Relaxed structures from a DFT study of these cases:
- an O vacancy with added 2 H near the interface of amorphous SiO2 on amorphous InGaZnO4 (model 2)
- an O vacancy near the interface of amorphous SiO2 on amorphous InGaZnO4 (model 2)

They can include metastable forms and reference structures, such as a clean host or a free molecule. Learned potentials proposed many of the starting structures, and made any amorphous part.

A periodic cell (Ga20H2In20O149Si35Zn20), relaxed in r2SCAN:
246
Lattice="11 0 0 0 11 0 0 0 26.7144" pbc="T T T"
In 10.989 9.039 0.032
In 8.406 5.8 0.07
Zn 9.001 1.16 0.218
O 6.967 1.462 0.175
O 3.532 9.057 0.157
O 7.217 3.979 0.537
Zn 10.715 3.511 0.607
O 6.706 6.921 0.711
O 6.803 9.502 0.873
Zn 5.88 0.175 1.002
O 9.739 10.545 0.953
Ga 2.527 10.531 1.1
Zn 2.655 7.582 1.239
O 9.721 7.804 1.248
Zn 2.336 2.552 1.74
O 3.943 6.24 1.659
O 4.199 0.082 1.787
O 9.512 2.416 1.759
O 1.411 9.19 1.788
O 0.998 4.084 2.014
O 9.065 5.338 2.059
O 1.593 0.856 2.151
In 8.494 9.235 2.225
Zn 10.707 6.554 2.301
Zn 10.545 0.744 2.419
In 5.703 6.68 2.547
In 7.875 3.459 2.56
O 1.475 6.852 2.916
O 3.505 3.338 2.98
In 2.816 5.258 3.162
O 6.563 2.038 3.33
O 7.445 7.67 3.408
Ga 4.516 10.297 3.465
O 8.906 10.863 3.465
O 6.728 5.107 3.622
Ga 1.59 8.617 3.609
O 3.499 8.778 3.651
O 6.324 10.225 3.713
In 0.042 3.624 3.8
Ga 8.47 6.015 3.781
Zn 4.792 2.414 4.034
O 0.109 1.65 4.236
Ga 7.345 0.685 4.34
Zn 1.869 0.858 4.262
O 10.049 6.771 4.346
O 9.111 4.093 4.354
O 4.411 6.296 4.383
O 3.809 0.657 4.487
O 0.865 10.042 4.585
Zn 10.011 0.092 5.126
O 1.524 4.677 5.052
Zn 6.842 8.711 5.065
Ga 5.698 5.215 5.305
Ga 3.684 7.754 5.405
O 1.773 7.825 5.494
O 8.553 1.371 5.604
O 4.549 3.689 5.606
O 4.973 9.076 5.902
O 8.334 9.595 5.936
In 0.227 6.389 6.03
Ga 2.732 3.655 6.128
O 6.597 6.832 6.117
O 6.082 1.055 6.223
O 2.312 1.842 6.272
In 8.942 3.282 6.35
O 7.008 4.326 6.378
Ga 1.045 9.523 6.426
In 4.241 0.127 6.521
O 10.924 0 6.905
O 9.512 5.351 7.003
O 3.921 6.713 6.995
Zn 7.741 0.507 7.235
Zn 6.028 2.813 7.174
O 2.63 9.937 7.245
O 10.82 3.05 7.292
Ga 7.728 5.903 7.273
O 10.823 8.329 7.334
Ga 0.822 1.522 7.394
Zn 5.463 7.833 7.459
Ga 9.028 8.936 7.458
O 2.779 4.165 7.885
O 7.951 2.366 8.116
O 1.011 6.12 8.092
Ga 2.922 6.004 8.344
O 8.304 7.472 8.299
Zn 10.825 4.579 8.463
O 4.324 0.738 8.59
O 8.252 10.217 8.616
Zn 3.233 2.564 8.89
O 5.377 3.24 8.941
O 7.12 5.432 9.019
O 5.252 8.907 8.957
O 1.59 1.483 9.069
Ga 0.564 7.801 9.135
In 3.34 9.861 9.2
O 2.457 7.758 9.528
Ga 8.578 2.779 9.786
O 4.123 5.856 9.816
Ga 8.615 6.309 9.813
O 0.302 9.554 9.836
Ga 5.628 4.795 9.888
Zn 9.711 10.697 9.862
O 9.944 1.595 10.049
O 9.436 4.469 10.04
In 6.845 9.224 10.166
In 5.385 1.566 10.262
O 10.417 6.826 10.279
Ga 0.659 1.977 10.566
O 3.729 2.688 10.84
O 1.104 3.791 10.859
O 7.345 2.274 11.129
Ga 3.501 7.159 11.125
O 7.779 7.405 11.087
O 3.019 10.554 11.078
O 8.419 10.086 11.314
O 5.797 10.823 11.277
Zn 10.894 5.204 11.376
Ga 2.773 3.911 11.715
O 6.115 4.899 11.706
O 5.081 8.093 11.781
In 1.141 9.882 11.793
O 0.76 0.973 12.085
In 9.54 8.4 12.15
O 3.074 5.673 12.263
O 2.505 8.238 12.323
In 7.405 0.475 12.52
In 6.429 6.752 12.599
Zn 6.983 3.527 12.697
In 4.143 9.883 12.682
H 0.255 5.83 12.9
Zn 1.281 7.097 13.372
O 2.679 3.389 13.473
O 6.309 2.016 13.658
O 8.198 7.137 13.827
O 0.51 8.831 13.832
In 1.196 1.851 13.913
O 10.462 2.987 13.866
O 8.351 4.481 13.898
H 8.423 5.47 13.895
O 8.717 0.167 14.015
O 5.54 10.619 14.032
O 2.346 10.726 13.964
In 3.396 5.124 14.318
O 5.267 6.237 14.362
Si 5.608 1.055 14.788
Si 1.229 9.901 14.798
Si 9.469 3.651 14.885
O 4.16 1.597 15.235
O 2.172 6.615 15.189
O 0.059 10.975 15.189
Si 9.452 10.604 15.29
Si 8.235 7.751 15.356
O 9.223 9.002 15.458
O 8.485 2.691 15.724
Si 5.385 7.208 15.691
O 6.689 8.13 15.679
O 4.141 8.231 15.704
O 1.691 2.491 15.782
O 10.134 4.688 15.963
O 6.499 1.025 16.14
O 1.74 9.145 16.131
Si 3.209 2.465 16.19
O 3.949 4.023 16.193
Si 2.646 7.821 16.205
O 8.634 6.681 16.477
O 8.966 0.275 16.682
Si 7.94 1.511 16.681
O 5.29 6.181 16.937
Si 9.502 5.533 17.202
Si 4.791 4.735 17.452
O 3.248 1.978 17.718
O 2.73 7.41 17.748
O 6.048 3.851 17.871
O 8.538 4.633 18.12
O 7.853 2.063 18.195
O 10.58 6.213 18.195
O 0.786 0.791 18.405
Si 7.457 3.56 18.634
O 3.766 4.865 18.667
Si 2.059 1.778 18.793
O 1.432 3.196 19.255
Si 2.654 7.901 19.289
O 9.896 9.768 19.265
O 3.076 9.441 19.512
Si 10.89 0.045 19.555
Si 10.905 6.571 19.753
O 1.165 7.573 19.793
O 2.914 1.083 19.983
O 7.354 3.652 20.233
Si 3.876 5.43 20.188
O 3.668 7.02 20.166
O 9.969 1.137 20.347
O 0.215 5.172 20.53
O 9.73 7.433 20.479
Si 2.592 10.606 20.542
Si 9.318 8.998 20.618
O 0.995 10.484 20.611
Si 1.319 3.983 20.667
O 5.354 5.23 20.721
O 2.746 4.664 21.041
O 7.721 9.063 20.963
Si 6.513 4.371 21.412
Si 9.417 0.605 21.786
O 1.015 2.858 21.786
O 9.847 9.995 21.843
O 7.793 0.556 21.876
O 3.196 10.514 22.006
Si 7.252 10.034 22.21
O 5.795 3.235 22.294
O 7.396 5.397 22.251
O 5.659 9.907 22.31
O 10.05 1.539 22.937
Si 4.407 10.61 23.044
Si 0.481 2.27 23.184
O 8.795 7.405 23.336
O 9.661 5.001 23.395
O 4.875 1.089 23.468
Si 8.287 5.866 23.509
Si 5.271 2.629 23.669
O 7.853 9.748 23.697
O 1.389 1.213 24.032
O 3.913 3.36 24.222
O 0.505 3.487 24.232
O 0.964 6.014 24.282
Si 8.874 8.665 24.355
O 3.869 9.891 24.372
Si 10.806 4.901 24.502
O 6.438 2.849 24.782
O 3.236 7.329 24.833
O 10.32 9.152 24.801
O 7.577 5.626 24.909
Si 2.059 6.376 25.415
O 5.589 8.338 25.43
Si 4.003 8.654 25.385
Si 1.194 1.266 25.657
Si 3.437 3.523 25.755
O 8.165 8.188 25.764
O 10.248 4.917 26.045
O 2.728 4.957 25.958
O 10.771 1.832 26.18
O 2.359 2.357 26.279
O 1.526 10.804 26.255
Si 6.347 2.921 26.401
Si 6.745 8.268 26.523
O 1.293 7.163 26.599
O 4.739 3.179 26.703

A periodic cell (Ga20H2In20O149Si35Zn20), relaxed in r2SCAN:
246
Lattice="11 0 0 0 11 0 0 0 26.7144" pbc="T T T"
In 8.416 5.787 0.097
In 10.995 9.024 0.054
Zn 9.032 1.15 0.243
O 6.997 1.448 0.171
O 3.53 9.035 0.153
O 7.251 3.953 0.545
Zn 10.74 3.504 0.609
O 6.715 6.905 0.735
O 6.803 9.482 0.899
Zn 5.906 0.171 0.999
O 9.75 10.533 0.993
Ga 2.55 10.503 1.106
Zn 2.667 7.543 1.23
O 9.726 7.792 1.273
Zn 2.375 2.525 1.726
O 3.963 6.218 1.67
O 4.23 0.045 1.792
O 9.553 2.404 1.794
O 1.436 9.159 1.799
O 1.04 4.053 2.004
O 9.093 5.316 2.091
O 1.63 0.832 2.157
Zn 10.712 6.556 2.341
In 8.492 9.221 2.261
Zn 10.575 0.71 2.447
In 7.9 3.429 2.587
In 5.724 6.647 2.576
O 1.494 6.818 2.929
O 3.547 3.307 2.967
In 2.842 5.222 3.167
O 6.606 1.994 3.36
O 7.472 7.635 3.443
Ga 4.565 10.258 3.463
O 8.936 10.815 3.534
O 6.76 5.065 3.639
Ga 1.635 8.581 3.619
O 3.543 8.742 3.67
O 6.367 10.187 3.747
In 0.056 3.59 3.77
Ga 8.495 5.977 3.824
Zn 4.826 2.385 4.032
O 0.156 1.626 4.246
Zn 1.919 0.83 4.27
Ga 7.362 0.66 4.425
O 9.153 4.063 4.401
O 4.452 6.249 4.391
O 10.068 6.745 4.4
O 3.86 0.618 4.495
O 0.92 10.011 4.588
Zn 10.072 0.085 5.147
O 1.549 4.623 5.055
Zn 6.889 8.674 5.104
Ga 5.737 5.157 5.333
Ga 3.726 7.708 5.417
O 1.807 7.781 5.513
O 4.579 3.643 5.607
O 8.621 1.339 5.657
O 5.021 9.013 5.934
Ga 2.767 3.607 6.128
In 0.268 6.312 6.059
O 6.665 6.756 6.136
O 8.31 9.564 6.084
O 6.163 0.975 6.226
O 2.344 1.797 6.273
In 9.036 3.235 6.418
O 7.061 4.245 6.389
Ga 1.092 9.486 6.424
In 4.304 0.062 6.517
O 10.977 10.961 6.908
O 3.996 6.643 6.978
O 9.585 5.279 7.097
Zn 6.127 2.722 7.22
Zn 7.83 0.398 7.292
Ga 7.783 5.815 7.301
O 2.679 9.888 7.255
Ga 0.878 1.467 7.416
O 10.864 8.318 7.385
O 10.871 2.996 7.459
Zn 5.538 7.761 7.479
Ga 9.038 8.851 7.576
O 2.8 4.097 7.893
O 1.1 6.093 8.072
O 8.012 2.277 8.152
Ga 2.986 5.944 8.317
O 8.322 7.359 8.37
O 4.412 0.652 8.585
Zn 10.986 4.534 8.645
O 8.297 10.118 8.764
Zn 3.3 2.488 8.87
O 5.376 3.139 8.951
O 7.188 5.248 9.024
O 5.354 8.8 9.003
O 1.677 1.347 9.075
Ga 0.696 7.828 9.084
In 3.47 9.783 9.196
O 2.545 7.762 9.509
Ga 8.615 2.671 9.83
O 4.178 5.83 9.764
Ga 5.638 4.711 9.878
Ga 8.625 6.141 9.873
O 0.321 9.471 10.008
O 9.979 1.483 10.141
O 10.527 6.705 10.083
Zn 9.698 10.571 10.059
O 9.448 4.36 10.245
In 5.377 1.466 10.325
In 6.879 9.029 10.331
Ga 0.732 1.863 10.538
O 3.7 2.591 10.847
O 1.077 3.689 10.846
H 10.549 7.104 11.002
O 7.347 2.163 11.123
Ga 3.608 7.093 11.135
O 3.198 10.492 11.089
O 7.816 7.197 11.151
O 5.869 10.717 11.32
O 8.461 9.912 11.533
Ga 2.775 3.861 11.691
O 5.984 4.788 11.69
In 1.336 9.903 11.809
Zn 10.626 4.474 11.942
O 5.198 7.959 11.86
O 0.834 0.974 12.142
O 3.174 5.595 12.209
O 2.539 8.145 12.307
In 9.456 8.244 12.47
In 7.412 0.428 12.576
Zn 6.979 3.463 12.649
In 6.573 6.489 12.749
In 4.271 9.753 12.743
H 0.403 5.722 12.818
Zn 1.164 7.127 13.277
O 2.55 3.437 13.472
O 6.178 1.992 13.571
O 10.317 3.406 13.635
O 8.129 4.777 13.553
O 0.45 8.998 13.675
O 8.953 0.65 13.868
In 0.969 2.05 13.896
O 7.951 7.641 13.916
O 2.524 10.557 13.921
O 5.626 10.596 14.119
In 3.346 5.188 14.277
O 5.24 6.28 14.455
Si 9.165 4.073 14.605
Si 1.272 9.953 14.712
Si 5.587 1.084 14.789
O 0.179 0.133 15.066
O 2.065 6.64 15.13
Si 9.528 10.975 15.179
O 4.128 1.596 15.259
O 8.995 9.467 15.386
O 8.295 3.02 15.472
Si 8.097 8.136 15.453
O 4.021 8.258 15.705
O 1.598 2.508 15.753
O 9.875 5.01 15.753
Si 5.291 7.262 15.78
O 6.563 8.214 15.973
O 6.565 1.166 16.091
O 1.571 9.123 16.062
Si 3.125 2.478 16.151
O 3.823 4.054 16.173
Si 2.521 7.827 16.17
O 9.155 0.763 16.533
Si 7.966 1.847 16.531
O 8.843 7.203 16.516
O 5.109 6.228 17.013
Si 9.394 5.811 17.09
Si 4.631 4.758 17.459
O 3.153 1.994 17.68
O 2.578 7.427 17.719
O 5.893 3.876 17.868
O 8.229 5.036 17.897
O 7.953 2.406 18.043
O 10.547 6.152 18.174
O 0.738 0.779 18.41
Si 7.375 3.823 18.53
O 3.629 4.838 18.698
Si 2.005 1.774 18.789
O 1.372 3.181 19.27
Si 2.564 7.892 19.27
O 9.864 9.763 19.26
O 2.988 9.432 19.497
Si 10.847 0.045 19.567
Si 10.834 6.535 19.733
O 1.095 7.535 19.814
O 2.888 1.073 19.957
O 7.356 3.88 20.137
O 3.607 7.022 20.125
Si 3.778 5.429 20.207
O 9.913 1.125 20.358
O 9.652 7.409 20.436
O 0.112 5.138 20.527
Si 2.552 10.607 20.539
Si 9.274 8.979 20.604
O 0.954 10.511 20.637
Si 1.236 3.97 20.677
O 5.241 5.22 20.778
O 7.681 9.047 20.959
O 2.637 4.693 21.072
Si 6.492 4.435 21.394
Si 9.382 0.577 21.799
O 0.955 2.833 21.789
O 9.809 9.964 21.836
O 7.759 0.532 21.892
O 3.184 10.514 21.994
Si 7.225 10.007 22.219
O 5.891 3.215 22.262
O 7.343 5.462 22.27
O 5.634 9.87 22.314
O 10.023 1.493 22.96
Si 4.396 10.607 23.034
Si 0.447 2.241 23.195
O 4.892 1.089 23.425
O 9.626 4.982 23.404
O 8.817 7.401 23.364
Si 8.267 5.875 23.528
Si 5.325 2.62 23.634
O 7.832 9.725 23.705
O 1.38 1.198 24.033
O 3.97 3.363 24.19
O 0.47 3.465 24.234
O 0.95 5.992 24.277
Si 8.87 8.667 24.376
O 3.875 9.899 24.377
Si 10.783 4.885 24.502
O 6.479 2.822 24.767
O 3.225 7.334 24.811
O 10.308 9.175 24.828
O 7.568 5.633 24.934
Si 2.06 6.362 25.395
O 5.587 8.321 25.447
Si 4.003 8.648 25.378
Si 1.216 1.253 25.661
Si 3.473 3.515 25.721
O 8.165 8.186 25.785
O 2.754 4.946 25.919
O 10.243 4.903 26.052
O 10.798 1.82 26.204
O 2.396 2.346 26.25
O 1.543 10.793 26.264
Si 6.382 2.908 26.388
Si 6.743 8.252 26.543
O 1.301 7.139 26.592
O 4.772 3.173 26.677

A periodic cell (Ga20H2In20O149Si35Zn20, charge +4), relaxed in r2SCAN:
246
Lattice="11 0 0 0 11 0 0 0 26.7144" pbc="T T T"
O 3.549 9.143 0.037
O 1.244 6.875 0.102
In 10.884 9.126 0.109
Zn 8.949 1.204 0.178
O 6.942 1.373 0.22
Zn 10.754 3.453 0.508
O 7.204 3.855 0.592
O 6.522 6.816 0.71
O 6.705 9.411 0.836
Zn 5.788 0.072 0.921
O 9.616 10.604 0.965
Zn 2.801 7.662 1.073
Ga 2.531 10.507 1.071
O 9.851 7.96 1.535
Zn 10.954 6.356 1.626
Zn 2.456 2.492 1.655
O 4.173 0.012 1.844
O 9.633 2.442 1.841
O 3.807 6.252 1.752
O 1.528 9.066 1.772
O 1.074 4.103 1.889
O 9.107 5.419 1.954
O 1.554 0.829 2.102
In 8.382 9.325 2.223
Zn 10.498 0.661 2.431
In 7.96 3.49 2.644
In 5.584 6.723 2.621
O 3.522 3.265 3
In 2.773 5.185 3.18
O 1.087 6.675 3.31
O 7.315 7.79 3.318
O 6.655 2.1 3.455
Ga 8.447 6.285 3.466
Ga 4.56 10.192 3.52
O 8.953 10.838 3.548
In 0.091 3.344 3.553
O 6.821 5.171 3.573
Ga 1.663 8.486 3.568
O 3.566 8.625 3.649
O 6.377 10.251 3.753
Zn 4.841 2.372 4.022
Zn 1.93 0.638 4.101
O 9.333 4.005 4.317
O 0.275 1.521 4.387
O 3.817 0.603 4.495
Ga 7.37 0.712 4.455
O 4.436 6.182 4.507
O 0.98 9.855 4.602
O 1.662 4.447 4.959
O 9.373 6.828 4.956
Zn 6.864 8.728 5.182
Zn 10.091 10.979 5.156
Ga 5.917 5.175 5.311
In 0.36 6.177 5.361
Ga 3.798 7.655 5.58
O 8.682 1.281 5.687
O 4.759 3.656 5.716
O 1.862 7.664 5.682
O 4.997 9.049 5.894
O 6.714 6.818 6.044
Ga 2.909 3.605 6.124
O 6.206 1 6.216
O 8.363 9.55 6.187
In 9.188 3.168 6.329
O 7.387 4.39 6.359
In 4.348 0.073 6.497
Ga 8.431 6.072 6.49
Ga 1.209 9.387 6.474
O 2.625 1.826 6.635
O 10.137 5.184 6.802
O 0.058 10.868 6.862
Zn 6.237 2.818 7.192
Zn 7.851 0.355 7.292
O 3.971 6.706 7.265
O 2.746 9.909 7.331
Ga 0.944 1.344 7.416
O 10.834 2.78 7.593
Ga 9.225 8.839 7.613
Zn 5.796 7.292 7.742
O 0.062 8.423 7.701
O 2.503 4.191 7.849
O 7.995 2.264 8.145
O 8.684 7.104 8.097
Zn 0.358 4.501 8.219
Ga 2.874 5.92 8.464
O 4.564 0.617 8.596
Zn 3.255 2.312 8.699
O 8.466 10.046 8.845
O 5.296 3.162 8.902
O 6.553 5.802 8.887
O 5.613 8.771 8.927
O 1.079 6.112 9.012
O 1.586 1.19 9.15
In 3.783 9.743 9.158
Ga 0.848 7.906 9.306
Ga 8.228 6.03 9.565
Ga 8.576 2.723 9.805
Ga 5.489 4.713 9.84
O 2.682 8.028 9.792
O 9.188 4.523 10.121
O 3.782 5.516 10.089
Zn 9.77 10.69 10.133
O 9.933 1.588 10.346
In 7.024 9.125 10.322
In 5.316 1.468 10.372
Ga 0.73 2.025 10.525
O 0.089 9.125 10.553
O 3.49 2.507 10.72
O 1.093 3.779 11.017
O 8.023 7.241 10.97
O 7.273 2.239 11.096
O 3.53 10.602 11.103
Ga 3.551 7.201 11.324
Ga 2.935 4.204 11.355
O 6.084 10.733 11.389
O 6.02 4.887 11.586
O 8.639 9.896 11.616
Zn 10.564 4.8 11.677
In 1.627 10.069 11.703
O 5.279 7.885 11.82
O 1.053 1.043 12.048
In 9.611 8.142 12.108
O 10.885 6.591 12.254
O 2.716 5.851 12.364
In 7.644 0.595 12.506
O 2.696 8.434 12.552
Zn 6.65 3.488 12.699
In 6.751 6.492 12.709
In 4.529 9.694 12.76
O 3.787 3.566 12.965
In 2.592 1.853 13.168
Zn 1.379 7.099 13.342
O 6.181 1.869 13.542
O 10.262 3.815 13.579
O 7.896 4.787 13.594
O 0.341 9.103 13.739
O 9.118 0.782 13.826
O 8.294 7.586 13.755
O 2.458 10.767 13.851
H 0.083 3.528 14.027
In 3.495 5.168 14.244
O 5.327 6.313 14.344
H 10.496 9.057 14.276
O 5.518 10.554 14.313
Si 9.008 4.201 14.625
Si 5.545 1.081 14.825
O 1.899 3.102 14.777
Si 1.29 10.142 14.764
O 4.024 1.67 15.109
O 2.175 6.633 15.123
O 9.169 9.49 15.139
Si 9.574 0.089 15.176
O 0.2 0.187 15.282
Si 8.265 8.143 15.299
O 8.298 2.969 15.372
Si 5.404 7.264 15.691
O 6.699 8.208 15.685
O 4.138 8.261 15.671
O 9.718 5.068 15.799
Si 2.999 2.706 15.887
O 1.731 9.163 15.937
Si 2.639 7.845 16.147
O 6.413 1.345 16.158
O 3.888 4.105 16.154
O 8.936 0.678 16.512
Si 7.897 1.905 16.526
O 8.949 7.339 16.496
O 5.241 6.233 16.928
Si 9.328 5.909 17.15
O 2.426 2.068 17.195
Si 4.684 4.81 17.454
O 2.625 7.475 17.693
O 5.882 3.866 17.892
O 8.094 5.205 17.918
O 8.041 2.544 17.984
O 10.495 6.147 18.223
O 0.401 0.81 18.349
Si 7.372 3.896 18.543
Si 1.683 1.794 18.597
O 3.606 4.892 18.618
O 1.199 3.196 19.219
Si 2.561 7.89 19.271
O 9.773 9.724 19.329
O 2.798 1.071 19.52
O 2.969 9.428 19.492
Si 10.691 0.05 19.603
Si 10.817 6.532 19.783
O 1.083 7.526 19.779
O 7.361 3.847 20.141
O 3.585 6.996 20.128
Si 3.736 5.398 20.172
O 9.76 1.098 20.429
Si 2.524 10.716 20.373
O 9.655 7.386 20.523
O 0.077 5.141 20.581
O 0.93 10.623 20.575
Si 1.167 3.941 20.658
O 5.187 5.11 20.731
Si 9.241 8.941 20.69
O 2.599 4.621 20.996
O 7.655 8.974 21.052
Si 6.457 4.386 21.375
O 0.912 2.789 21.767
O 3.24 10.84 21.795
Si 9.304 0.537 21.886
O 9.794 9.94 21.907
O 7.69 0.456 22.037
O 7.292 5.479 22.185
O 5.916 3.167 22.29
O 5.563 9.792 22.296
Si 7.157 9.921 22.293
Si 4.34 10.613 22.933
O 9.969 1.481 23.015
Si 0.405 2.216 23.179
O 9.53 4.881 23.401
O 8.822 7.308 23.414
O 4.935 0.999 23.519
Si 8.188 5.81 23.471
Si 5.344 2.548 23.646
O 7.73 9.591 23.792
O 1.339 1.161 24.016
O 3.965 3.276 24.183
O 0.452 3.447 24.229
O 3.689 9.767 24.152
O 0.84 5.979 24.372
Si 8.807 8.56 24.43
Si 10.694 4.834 24.486
O 6.463 2.766 24.816
O 7.384 5.539 24.822
O 10.226 9.114 24.901
O 3.088 7.278 24.963
Si 3.938 8.635 25.256
O 5.522 8.29 25.357
Si 1.974 6.229 25.488
Si 1.147 1.193 25.628
Si 3.442 3.406 25.694
O 8.115 8.002 25.85
O 2.706 4.821 25.924
O 10.12 4.86 26.042
O 10.734 1.784 26.167
O 2.36 2.238 26.247
O 1.426 10.733 26.276
Si 6.32 2.819 26.424
Si 6.634 8.16 26.505
O 4.708 3.076 26.706
In 8.183 5.644 26.679

A periodic cell (Ga20H2In20O149Si35Zn20, charge +4), relaxed in r2SCAN:
246
Lattice="11 0 0 0 11 0 0 0 26.7144" pbc="T T T"
Zn 8.781 1.344 0.1
O 4.573 3.191 0.057
O 1.188 6.99 0.134
O 3.612 9.014 0.118
O 6.782 1.463 0.328
In 10.699 9.131 0.314
Zn 10.783 3.436 0.513
O 7.078 3.975 0.621
O 6.563 9.537 0.726
O 6.606 6.912 0.763
Ga 2.574 10.365 0.852
O 9.396 10.689 0.918
Zn 5.657 0.191 1.202
Zn 2.746 7.654 1.232
O 3.805 0.478 1.534
Zn 2.806 2.166 1.584
Zn 0.065 6.076 1.557
O 9.443 2.519 1.658
O 3.869 6.211 1.652
O 1.338 9.259 1.726
O 1.01 4.326 1.842
O 9.114 5.616 1.833
O 9.63 8.215 2.046
Zn 10.263 0.797 2.295
In 8.064 9.681 2.279
O 1.114 1.372 2.502
In 5.606 6.756 2.598
In 8.088 3.769 2.674
O 3.383 3.213 3.051
In 2.814 5.207 3.069
Ga 8.725 6.935 3.119
O 1.109 6.805 3.183
O 3.461 8.755 3.184
O 6.251 10.717 3.223
O 7.173 8.03 3.395
In 0.515 3.184 3.538
O 6.856 5.312 3.525
Ga 1.583 8.632 3.531
O 8.927 0.081 3.636
O 6.748 2.427 3.598
Ga 4.606 10.065 3.773
Zn 4.873 2.464 3.939
O 9.72 4 4.117
Zn 1.841 0.727 4.236
O 3.778 0.621 4.403
O 4.435 6.275 4.44
Ga 7.363 0.937 4.469
O 0.891 9.993 4.601
O 1.803 4.582 4.897
O 9.364 6.881 4.866
O 0.451 1.857 5.203
Ga 6.001 5.209 5.187
In 0.381 6.217 5.165
Zn 10.105 0.107 5.264
Zn 6.909 8.549 5.329
O 4.977 9.122 5.408
O 1.869 7.801 5.514
O 4.848 3.762 5.633
Ga 3.777 7.651 5.569
O 8.665 1.364 5.852
In 9.544 3.217 6.042
O 6.205 0.978 6.084
Ga 3.026 3.788 6.116
O 6.704 6.727 6.141
O 7.614 4.304 6.24
O 8.325 9.53 6.216
Ga 8.515 6.01 6.384
In 4.242 0.363 6.468
Ga 1.205 9.466 6.476
O 2.76 2.002 6.632
O 10.293 5.237 6.666
Zn 6.41 2.886 7.026
O 0.11 10.917 6.99
Ga 0.941 1.552 7.245
O 3.922 6.82 7.212
O 2.865 9.891 7.152
Zn 7.819 0.274 7.305
O 0.045 8.41 7.631
Ga 9.189 8.735 7.618
O 10.671 2.832 7.802
O 2.469 4.363 7.792
Zn 5.754 7.013 7.911
O 8.691 6.97 8.065
Zn 0.341 4.568 8.242
O 4.575 0.625 8.532
O 7.569 1.871 8.519
Ga 2.817 6.071 8.465
O 5.251 3.247 8.559
Zn 3.344 2.502 8.732
O 5.589 8.726 8.778
O 8.438 9.902 8.864
O 1.729 1.416 9.017
O 6.511 5.569 8.981
O 1.023 6.139 9.101
In 3.782 9.774 9.07
Ga 0.754 7.932 9.276
Ga 8.182 5.909 9.546
O 2.571 8.134 9.662
Ga 8.663 2.654 9.787
In 5.823 1.58 9.877
Ga 5.246 4.567 9.946
O 3.927 5.902 9.931
O 9.197 4.443 10.118
O 9.949 1.435 10.183
Zn 9.631 10.581 10.227
In 6.921 9.11 10.258
Ga 0.698 1.935 10.398
O 4.006 3.166 10.634
O 10.961 9.032 10.598
O 1.017 3.685 10.928
O 7.938 7.18 10.906
O 3.336 10.608 10.959
O 6.012 10.855 11.134
O 7.439 2.284 11.22
Ga 3.486 7.246 11.193
Ga 2.732 4.029 11.593
O 6.02 4.876 11.688
O 5.188 8.117 11.697
O 8.475 9.763 11.683
In 1.521 10.045 11.704
Zn 10.53 4.611 11.79
O 0.824 0.978 11.986
In 9.54 8.002 12.059
O 2.87 5.781 12.32
O 10.783 6.418 12.363
O 2.614 8.368 12.45
In 6.445 6.682 12.51
In 7.404 0.496 12.568
In 4.355 9.934 12.63
Zn 6.899 3.539 12.683
O 2.782 3.366 13.311
Zn 1.397 6.981 13.263
O 6.223 2.076 13.646
O 10.508 3.416 13.587
In 1.163 2.029 13.721
O 8.186 7.24 13.703
O 0.325 8.86 13.741
H 8.385 5.567 13.839
O 2.331 10.666 13.778
O 8.902 0.513 13.893
O 8.258 4.59 13.9
O 5.681 10.659 14.021
In 3.445 5.058 14.301
O 5.268 6.253 14.27
H 10.512 8.741 14.309
Si 1.245 9.961 14.707
Si 5.6 1.119 14.798
Si 9.485 3.821 14.788
O 0.098 0.024 15.116
O 2.167 6.566 15.112
O 9.181 9.155 15.113
O 4.091 1.478 15.224
Si 8.209 7.856 15.247
Si 9.466 10.788 15.172
O 1.644 2.534 15.599
O 8.679 2.675 15.557
Si 5.365 7.188 15.634
O 6.669 8.128 15.614
O 4.121 8.208 15.651
O 10.127 4.801 15.908
O 1.687 9.078 15.95
O 6.532 1.197 16.111
Si 3.133 2.415 16.126
O 3.932 3.945 16.126
Si 2.626 7.776 16.139
O 8.812 6.899 16.352
O 8.933 0.296 16.592
Si 8.011 1.625 16.608
O 5.259 6.117 16.834
Si 9.491 5.66 17.155
Si 4.753 4.685 17.405
O 3.075 1.926 17.633
O 2.649 7.436 17.688
O 5.998 3.796 17.837
O 8.369 4.836 17.952
O 8.01 2.226 18.088
O 10.544 6.246 18.21
O 0.681 0.754 18.419
Si 7.449 3.659 18.571
O 3.699 4.84 18.582
Si 1.955 1.744 18.784
O 1.35 3.175 19.223
Si 2.632 7.888 19.257
O 9.84 9.736 19.335
O 3.032 9.431 19.479
Si 10.831 0.016 19.612
Si 10.88 6.562 19.784
O 1.171 7.52 19.808
O 2.864 1.071 19.94
Si 3.826 5.398 20.116
O 3.697 6.997 20.059
O 7.373 3.694 20.169
O 9.908 1.106 20.401
O 0.133 5.136 20.523
Si 2.569 10.595 20.524
Si 1.256 3.967 20.634
O 9.735 7.415 20.553
O 0.973 10.473 20.637
O 5.28 5.11 20.657
Si 9.305 8.97 20.71
O 2.673 4.68 20.972
O 7.72 9 21.097
Si 6.513 4.386 21.363
O 0.99 2.844 21.766
Si 9.383 0.586 21.854
O 9.845 9.982 21.925
O 7.767 0.503 22.008
O 3.228 10.508 21.966
O 7.386 5.524 22.077
Si 7.259 9.974 22.338
O 5.919 3.284 22.379
O 5.669 9.841 22.438
O 10.009 1.564 22.974
Si 4.401 10.617 23.04
Si 0.448 2.285 23.164
O 4.859 1.107 23.438
O 9.53 4.899 23.387
Si 8.209 5.857 23.414
O 8.861 7.352 23.436
Si 5.278 2.637 23.688
O 7.867 9.675 23.837
O 1.346 1.211 24.016
O 3.892 3.357 24.22
O 0.499 3.522 24.209
O 0.759 6.084 24.388
O 3.832 9.888 24.373
Si 10.682 4.874 24.485
Si 8.873 8.582 24.481
O 7.343 5.592 24.729
O 6.352 2.811 24.902
O 3.012 7.36 24.919
O 10.299 9.044 25.042
O 5.535 8.15 25.339
Si 3.984 8.596 25.295
Si 1.896 6.343 25.493
Si 1.085 1.265 25.617
Si 3.335 3.511 25.717
O 2.612 4.932 25.926
O 8.141 8.049 25.893
O 10.099 4.867 26.031
O 10.642 1.821 26.095
O 2.256 2.336 26.259
O 1.341 10.833 26.32
Si 6.193 2.898 26.512
Si 6.636 8.219 26.507
In 8.123 5.633 26.587
